Relaxed structures from a DFT study of anatase TiO2 with 2 Sc for Ti and 1 O vacancy in 24 formula units; lowest arrangement found, stress-free

They can include metastable forms, forms that only their symmetry keeps from distorting, and reference structures, such as a clean host or a free molecule. Many lattices were held, and may come from another functional. Learned potentials proposed many of the starting structures, and made any amorphous part.

A crystal, started in the anatase structure (Sc2Ti22O47), loosely relaxed in PBEsol with the lattice free:
{"group": "Pm", "cell": {"a": 9.662, "b": 7.545, "c": 11.425, "beta": 90.3}, "sites": [["O", "1a", 0.2058, 0, 0.9973], ["O", "1a", 0.2068, 0, 0.6654], ["O", "1a", 0.2181, 0, 0.3272], ["O", "1a", 0.5347, 0, 0.1613], ["O", "1a", 0.5369, 0, 0.5056], ["O", "1a", 0.5435, 0, 0.8354], ["O", "1a", 0.7825, 0, 0.3345], ["O", "1a", 0.7891, 0, 0.6682], ["O", "1a", 0.7896, 0, 0.9969], ["O", "1a", 0.9483, 0, 0.5081], ["O", "1a", 0.9507, 0, 0.1612], ["O", "1a", 0.9537, 0, 0.8324], ["O", "1b", 0.2072, 0.5, 0.9956], ["O", "1b", 0.2111, 0.5, 0.6663], ["O", "1b", 0.225, 0.5, 0.3209], ["O", "1b", 0.5332, 0.5, 0.1703], ["O", "1b", 0.5372, 0.5, 0.4986], ["O", "1b", 0.5422, 0.5, 0.8395], ["O", "1b", 0.7927, 0.5, 0.002], ["O", "1b", 0.8288, 0.5, 0.3539], ["O", "1b", 0.8377, 0.5, 0.625], ["O", "1b", 0.9507, 0.5, 0.8364], ["O", "1b", 0.9719, 0.5, 0.1621], ["O", "2c", 0.0435, 0.2496, 0.9968], ["O", "2c", 0.0464, 0.2513, 0.6665], ["O", "2c", 0.0548, 0.2631, 0.3522], ["O", "2c", 0.2909, 0.2473, 0.1638], ["O", "2c", 0.2941, 0.25, 0.5005], ["O", "2c", 0.2942, 0.2479, 0.832], ["O", "2c", 0.4556, 0.2508, 0.9986], ["O", "2c", 0.4574, 0.2524, 0.6678], ["O", "2c", 0.4587, 0.2449, 0.3339], ["O", "2c", 0.6996, 0.2426, 0.171], ["O", "2c", 0.7004, 0.2486, 0.4978], ["O", "2c", 0.707, 0.2542, 0.8263], ["Sc", "1a", 0.0008, 0, 0.3358], ["Sc", "1b", 0.7491, 0.5, 0.1784], ["Ti", "1a", 0.747, 0, 0.1665], ["Ti", "1a", 0.7492, 0, 0.4962], ["Ti", "1a", 0.7499, 0, 0.8299], ["Ti", "1a", 0.9937, 0, 0.0008], ["Ti", "1a", 0.9962, 0, 0.6675], ["Ti", "1b", 0.0109, 0.5, 0.9996], ["Ti", "1b", 0.0113, 0.5, 0.6881], ["Ti", "1b", 0.0246, 0.5, 0.3122], ["Ti", "1b", 0.7336, 0.5, 0.4927], ["Ti", "1b", 0.7435, 0.5, 0.8529], ["Ti", "2c", 0.2529, 0.2469, 0.6662], ["Ti", "2c", 0.253, 0.2447, 0.0005], ["Ti", "2c", 0.2567, 0.2456, 0.3329], ["Ti", "2c", 0.4962, 0.245, 0.5], ["Ti", "2c", 0.498, 0.2487, 0.8329], ["Ti", "2c", 0.4987, 0.2495, 0.1659]]}

A crystal, started in the anatase structure (Sc2Ti22O47), loosely relaxed in PBEsol with the lattice free:
{"group": "Pm", "cell": {"a": 9.66, "b": 7.55, "c": 11.389, "beta": 90.03}, "sites": [["O", "1a", 0.204, 0, 0.6674], ["O", "1a", 0.2049, 0, 0.0003], ["O", "1a", 0.2167, 0, 0.3282], ["O", "1a", 0.5329, 0, 0.8382], ["O", "1a", 0.535, 0, 0.5006], ["O", "1a", 0.5431, 0, 0.1622], ["O", "1a", 0.7805, 0, 0.3367], ["O", "1a", 0.788, 0, 0.6704], ["O", "1a", 0.7887, 0, 0], ["O", "1a", 0.9463, 0, 0.5094], ["O", "1a", 0.9504, 0, 0.1636], ["O", "1a", 0.9524, 0, 0.8343], ["O", "1b", 0.2063, 0.5, 0.0035], ["O", "1b", 0.2121, 0.5, 0.6664], ["O", "1b", 0.2193, 0.5, 0.3199], ["O", "1b", 0.5306, 0.5, 0.8299], ["O", "1b", 0.536, 0.5, 0.5009], ["O", "1b", 0.5455, 0.5, 0.1638], ["O", "1b", 0.7944, 0.5, 0.0043], ["O", "1b", 0.8236, 0.5, 0.3592], ["O", "1b", 0.8268, 0.5, 0.6413], ["O", "1b", 0.9589, 0.5, 0.1656], ["O", "1b", 0.9667, 0.5, 0.8383], ["O", "2c", 0.0426, 0.2495, 0.002], ["O", "2c", 0.0439, 0.252, 0.6625], ["O", "2c", 0.0521, 0.2634, 0.353], ["O", "2c", 0.2876, 0.2494, 0.834], ["O", "2c", 0.2924, 0.2506, 0.4999], ["O", "2c", 0.2952, 0.2459, 0.1659], ["O", "2c", 0.4531, 0.2455, 0.6669], ["O", "2c", 0.4548, 0.253, 0.0004], ["O", "2c", 0.4593, 0.2507, 0.333], ["O", "2c", 0.6969, 0.2435, 0.828], ["O", "2c", 0.6991, 0.2485, 0.5044], ["O", "2c", 0.7079, 0.2527, 0.1744], ["Sc", "1a", 0.9999, 0, 0.338], ["Sc", "1b", 0.7463, 0.5, 0.8269], ["Ti", "1a", 0.7424, 0, 0.8359], ["Ti", "1a", 0.7474, 0, 0.5038], ["Ti", "1a", 0.7513, 0, 0.173], ["Ti", "1a", 0.993, 0, 0.0003], ["Ti", "1a", 0.9942, 0, 0.669], ["Ti", "1b", 0.0086, 0.5, 0.0024], ["Ti", "1b", 0.0139, 0.5, 0.6883], ["Ti", "1b", 0.0153, 0.5, 0.3156], ["Ti", "1b", 0.7308, 0.5, 0.4991], ["Ti", "1b", 0.7471, 0.5, 0.1579], ["Ti", "2c", 0.2512, 0.2454, 0.0005], ["Ti", "2c", 0.2514, 0.2459, 0.6677], ["Ti", "2c", 0.2536, 0.2473, 0.3335], ["Ti", "2c", 0.4943, 0.2445, 0.5004], ["Ti", "2c", 0.4965, 0.2505, 0.8339], ["Ti", "2c", 0.4989, 0.2481, 0.1666]]}

A crystal, started in the anatase structure (Sc2Ti22O47), loosely relaxed in PBEsol with the lattice free:
{"group": "Pm", "cell": {"a": 9.671, "b": 7.539, "c": 11.439, "beta": 90.5}, "sites": [["O", "1a", 0.0315, 0, 0.3415], ["O", "1a", 0.0351, 0, 0.6681], ["O", "1a", 0.0389, 0, 0.0105], ["O", "1a", 0.2973, 0, 0.5074], ["O", "1a", 0.2974, 0, 0.8357], ["O", "1a", 0.3001, 0, 0.1596], ["O", "1a", 0.4596, 0, 0.0002], ["O", "1a", 0.4596, 0, 0.6717], ["O", "1a", 0.4669, 0, 0.3343], ["O", "1a", 0.7068, 0, 0.5042], ["O", "1a", 0.7069, 0, 0.8329], ["O", "1a", 0.7092, 0, 0.1677], ["O", "1b", 0.0316, 0.5, 0.3542], ["O", "1b", 0.0318, 0.5, 0.6747], ["O", "1b", 0.0353, 0.5, 0.0026], ["O", "1b", 0.2913, 0.5, 0.5054], ["O", "1b", 0.3265, 0.5, 0.8534], ["O", "1b", 0.3433, 0.5, 0.1174], ["O", "1b", 0.4446, 0.5, 0.3372], ["O", "1b", 0.4707, 0.5, 0.6636], ["O", "1b", 0.7048, 0.5, 0.498], ["O", "1b", 0.7102, 0.5, 0.1692], ["O", "1b", 0.7157, 0.5, 0.8342], ["O", "2c", 0.1974, 0.2635, 0.3194], ["O", "2c", 0.1983, 0.2413, 0.6761], ["O", "2c", 0.1989, 0.2475, 0.9941], ["O", "2c", 0.542, 0.2502, 0.5005], ["O", "2c", 0.5462, 0.2518, 0.1665], ["O", "2c", 0.5464, 0.2539, 0.844], ["O", "2c", 0.7881, 0.2515, 0.6692], ["O", "2c", 0.7897, 0.2487, 0.3355], ["O", "2c", 0.7917, 0.2476, 0.0027], ["O", "2c", 0.9524, 0.2471, 0.5044], ["O", "2c", 0.9541, 0.2431, 0.8375], ["O", "2c", 0.9549, 0.255, 0.1704], ["Sc", "1a", 0.2488, 0, 0.3322], ["Sc", "1b", 0.2465, 0.5, 0.6788], ["Ti", "1a", 0.2497, 0, 0.6695], ["Ti", "1a", 0.2523, 0, 0.9995], ["Ti", "1a", 0.4957, 0, 0.5045], ["Ti", "1a", 0.499, 0, 0.172], ["Ti", "1a", 0.5002, 0, 0.8388], ["Ti", "1b", 0.2316, 0.5, 0.9918], ["Ti", "1b", 0.2334, 0.5, 0.3574], ["Ti", "1b", 0.5074, 0.5, 0.4992], ["Ti", "1b", 0.5107, 0.5, 0.1905], ["Ti", "1b", 0.5178, 0.5, 0.8129], ["Ti", "2c", 0.7516, 0.2471, 0.1687], ["Ti", "2c", 0.7516, 0.2456, 0.5029], ["Ti", "2c", 0.7539, 0.2463, 0.8349], ["Ti", "2c", 0.994, 0.2445, 0.004], ["Ti", "2c", 0.9942, 0.2475, 0.3365], ["Ti", "2c", 0.9968, 0.2485, 0.6698]]}

A crystal, started in the anatase structure (Sc2Ti22O47), loosely relaxed in PBEsol with the lattice free:
{"group": "Pm", "cell": {"a": 9.661, "b": 7.557, "c": 11.397, "beta": 90.12}, "sites": [["O", "1a", 0.2058, 0, 0.3281], ["O", "1a", 0.2066, 0, 0.6678], ["O", "1a", 0.2233, 0, 0.9974], ["O", "1a", 0.5357, 0, 0.1625], ["O", "1a", 0.5382, 0, 0.5012], ["O", "1a", 0.5454, 0, 0.8305], ["O", "1a", 0.7829, 0, 0.997], ["O", "1a", 0.7914, 0, 0.661], ["O", "1a", 0.7915, 0, 0.335], ["O", "1a", 0.9514, 0, 0.1727], ["O", "1a", 0.9529, 0, 0.8234], ["O", "1a", 0.954, 0, 0.4982], ["O", "1b", 0.2122, 0.5, 0.6664], ["O", "1b", 0.2158, 0.5, 0.3309], ["O", "1b", 0.2184, 0.5, 0.9957], ["O", "1b", 0.5351, 0.5, 0.1697], ["O", "1b", 0.5358, 0.5, 0.4963], ["O", "1b", 0.5478, 0.5, 0.8336], ["O", "1b", 0.797, 0.5, 0.9969], ["O", "1b", 0.8282, 0.5, 0.3552], ["O", "1b", 0.8297, 0.5, 0.6317], ["O", "1b", 0.9583, 0.5, 0.8334], ["O", "1b", 0.9723, 0.5, 0.1608], ["O", "2c", 0.0465, 0.2527, 0.6574], ["O", "2c", 0.0465, 0.2529, 0.3405], ["O", "2c", 0.0557, 0.2578, 0.994], ["O", "2c", 0.2924, 0.246, 0.4988], ["O", "2c", 0.293, 0.2503, 0.1648], ["O", "2c", 0.2985, 0.2496, 0.8299], ["O", "2c", 0.4555, 0.2445, 0.3326], ["O", "2c", 0.4581, 0.2519, 0.6645], ["O", "2c", 0.4631, 0.2525, 0.9971], ["O", "2c", 0.6997, 0.2489, 0.4955], ["O", "2c", 0.7013, 0.2425, 0.1742], ["O", "2c", 0.7109, 0.2531, 0.823], ["Sc", "1a", 0.0019, 0, 0.9987], ["Sc", "1b", 0.75, 0.5, 0.1732], ["Ti", "1a", 0.7477, 0, 0.4974], ["Ti", "1a", 0.7478, 0, 0.1644], ["Ti", "1a", 0.7535, 0, 0.8315], ["Ti", "1a", 0.997, 0, 0.3328], ["Ti", "1a", 0.9975, 0, 0.6623], ["Ti", "1b", 0.0116, 0.5, 0.6839], ["Ti", "1b", 0.018, 0.5, 0.997], ["Ti", "1b", 0.0181, 0.5, 0.311], ["Ti", "1b", 0.7312, 0.5, 0.495], ["Ti", "1b", 0.7486, 0.5, 0.846], ["Ti", "2c", 0.2535, 0.2469, 0.6647], ["Ti", "2c", 0.2544, 0.2454, 0.3297], ["Ti", "2c", 0.2576, 0.2457, 0.9975], ["Ti", "2c", 0.4953, 0.2447, 0.4984], ["Ti", "2c", 0.5006, 0.2497, 0.1648], ["Ti", "2c", 0.5021, 0.2485, 0.8312]]}

A crystal, started in the anatase structure (Sc2Ti22O47), loosely relaxed in PBEsol with the lattice free:
{"group": "P2/m", "cell": {"a": 9.695, "b": 7.537, "c": 11.434, "beta": 90.16}, "sites": [["O", "1a", 0, 0, 0], ["O", "2m", 0.0571, 0, 0.2378], ["O", "2m", 0.0927, 0, 0.5822], ["O", "2m", 0.3378, 0, 0.7473], ["O", "2m", 0.3411, 0, 0.0851], ["O", "2m", 0.3437, 0, 0.4108], ["O", "2n", 0.0797, 0.5, 0.2482], ["O", "2n", 0.0804, 0.5, 0.9183], ["O", "2n", 0.0808, 0.5, 0.5845], ["O", "2n", 0.3291, 0.5, 0.747], ["O", "2n", 0.3348, 0.5, 0.0812], ["O", "2n", 0.3394, 0.5, 0.4192], ["O", "4o", 0.1692, 0.2477, 0.7595], ["O", "4o", 0.1759, 0.2516, 0.0858], ["O", "4o", 0.1764, 0.2596, 0.4097], ["O", "4o", 0.4157, 0.2501, 0.5835], ["O", "4o", 0.417, 0.2519, 0.9168], ["O", "4o", 0.4217, 0.2568, 0.249], ["Sc", "2m", 0.13, 0, 0.4086], ["Ti", "2m", 0.1386, 0, 0.7292], ["Ti", "2m", 0.1425, 0, 0.0987], ["Ti", "2n", 0.1224, 0.5, 0.7519], ["Ti", "2n", 0.1253, 0.5, 0.084], ["Ti", "2n", 0.1267, 0.5, 0.418], ["Ti", "4o", 0.3781, 0.2512, 0.417], ["Ti", "4o", 0.3781, 0.2532, 0.7486], ["Ti", "4o", 0.3809, 0.2544, 0.0832]]}

A crystal, started in the anatase structure (Sc2Ti22O47), relaxed in PBEsol with the lattice free:
{"group": "Pmm2", "cell": {"a": 7.553, "b": 11.353, "c": 9.672}, "sites": [["O", "1a", 0, 0, 0.2934], ["O", "1a", 0, 0, 0.705], ["O", "1b", 0, 0.5, 0.544], ["O", "1b", 0, 0.5, 0.9586], ["O", "1c", 0.5, 0, 0.2886], ["O", "1c", 0.5, 0, 0.6907], ["O", "1d", 0.5, 0.5, 0.963], ["O", "2e", 0.2496, 0, 0.455], ["O", "2e", 0.2524, 0, 0.0442], ["O", "2f", 0.2428, 0.5, 0.206], ["O", "2f", 0.2481, 0.5, 0.7983], ["O", "2g", 0, 0.162, 0.9612], ["O", "2g", 0, 0.1681, 0.5423], ["O", "2g", 0, 0.3296, 0.2937], ["O", "2g", 0, 0.3349, 0.704], ["O", "2h", 0.5, 0.1677, 0.5242], ["O", "2h", 0.5, 0.1684, 0.9636], ["O", "2h", 0.5, 0.3355, 0.2839], ["O", "2h", 0.5, 0.3603, 0.672], ["O", "4i", 0.2423, 0.1749, 0.7983], ["O", "4i", 0.2463, 0.3336, 0.0436], ["O", "4i", 0.249, 0.167, 0.2085], ["O", "4i", 0.2519, 0.3441, 0.453], ["Sc", "2h", 0.5, 0.1713, 0.7469], ["Ti", "1a", 0, 0, 0.4992], ["Ti", "1b", 0, 0.5, 0.749], ["Ti", "1c", 0.5, 0, 0.4957], ["Ti", "1d", 0.5, 0.5, 0.7686], ["Ti", "2e", 0.2498, 0, 0.2483], ["Ti", "2f", 0.2437, 0.5, 0.0045], ["Ti", "2g", 0, 0.1667, 0.7517], ["Ti", "2g", 0, 0.3342, 0.5], ["Ti", "2h", 0.5, 0.3174, 0.4824], ["Ti", "4i", 0.2461, 0.3322, 0.2455], ["Ti", "4i", 0.2506, 0.1657, 0.9995]]}

A crystal, started in the anatase structure (Sc2Ti22O47), relaxed in r2SCAN+rVV10 with the lattice free:
{"group": "Pmm2", "cell": {"a": 7.563, "b": 11.359, "c": 9.659}, "sites": [["O", "1a", 0, 0, 0.293], ["O", "1a", 0, 0, 0.7052], ["O", "1b", 0, 0.5, 0.5438], ["O", "1b", 0, 0.5, 0.9588], ["O", "1c", 0.5, 0, 0.2883], ["O", "1c", 0.5, 0, 0.6909], ["O", "1d", 0.5, 0.5, 0.9633], ["O", "2e", 0.2496, 0, 0.4554], ["O", "2e", 0.2528, 0, 0.0439], ["O", "2f", 0.2422, 0.5, 0.2061], ["O", "2f", 0.2482, 0.5, 0.798], ["O", "2g", 0, 0.162, 0.9617], ["O", "2g", 0, 0.1682, 0.5418], ["O", "2g", 0, 0.3296, 0.2934], ["O", "2g", 0, 0.3348, 0.7044], ["O", "2h", 0.5, 0.168, 0.5233], ["O", "2h", 0.5, 0.1692, 0.9643], ["O", "2h", 0.5, 0.3359, 0.2834], ["O", "2h", 0.5, 0.3601, 0.6724], ["O", "4i", 0.2422, 0.1746, 0.798], ["O", "4i", 0.2457, 0.3337, 0.0433], ["O", "4i", 0.2491, 0.167, 0.209], ["O", "4i", 0.2521, 0.3445, 0.4533], ["Sc", "2h", 0.5, 0.1718, 0.7469], ["Ti", "1a", 0, 0, 0.499], ["Ti", "1b", 0, 0.5, 0.749], ["Ti", "1c", 0.5, 0, 0.4961], ["Ti", "1d", 0.5, 0.5, 0.7685], ["Ti", "2e", 0.25, 0, 0.2485], ["Ti", "2f", 0.2435, 0.5, 0.0042], ["Ti", "2g", 0, 0.1667, 0.752], ["Ti", "2g", 0, 0.3342, 0.5], ["Ti", "2h", 0.5, 0.3178, 0.4821], ["Ti", "4i", 0.2459, 0.3323, 0.2455], ["Ti", "4i", 0.2507, 0.1656, 0.9995]]}

A crystal, started in the anatase structure (Sc2Ti22O47), relaxed in LDA with the lattice free:
{"group": "Pmm2", "cell": {"a": 7.497, "b": 11.26, "c": 9.582}, "sites": [["O", "1a", 0, 0, 0.2929], ["O", "1a", 0, 0, 0.7054], ["O", "1b", 0, 0.5, 0.5435], ["O", "1b", 0, 0.5, 0.9585], ["O", "1c", 0.5, 0, 0.2884], ["O", "1c", 0.5, 0, 0.6914], ["O", "1d", 0.5, 0.5, 0.964], ["O", "2e", 0.2496, 0, 0.4553], ["O", "2e", 0.2526, 0, 0.0438], ["O", "2f", 0.2421, 0.5, 0.2065], ["O", "2f", 0.2483, 0.5, 0.7979], ["O", "2g", 0, 0.1615, 0.9613], ["O", "2g", 0, 0.1681, 0.5418], ["O", "2g", 0, 0.329, 0.2935], ["O", "2g", 0, 0.3349, 0.7044], ["O", "2h", 0.5, 0.1678, 0.5238], ["O", "2h", 0.5, 0.1685, 0.9637], ["O", "2h", 0.5, 0.3357, 0.2833], ["O", "2h", 0.5, 0.3595, 0.6731], ["O", "4i", 0.2424, 0.1755, 0.7978], ["O", "4i", 0.2461, 0.3336, 0.0431], ["O", "4i", 0.2492, 0.167, 0.2088], ["O", "4i", 0.252, 0.3449, 0.4534], ["Sc", "2h", 0.5, 0.1718, 0.7466], ["Ti", "1a", 0, 0, 0.499], ["Ti", "1b", 0, 0.5, 0.7491], ["Ti", "1c", 0.5, 0, 0.4958], ["Ti", "1d", 0.5, 0.5, 0.7691], ["Ti", "2e", 0.2499, 0, 0.2483], ["Ti", "2f", 0.2438, 0.5, 0.0044], ["Ti", "2g", 0, 0.1667, 0.7516], ["Ti", "2g", 0, 0.3343, 0.4999], ["Ti", "2h", 0.5, 0.3181, 0.4826], ["Ti", "4i", 0.2462, 0.3322, 0.2457], ["Ti", "4i", 0.2507, 0.1657, 0.9993]]}
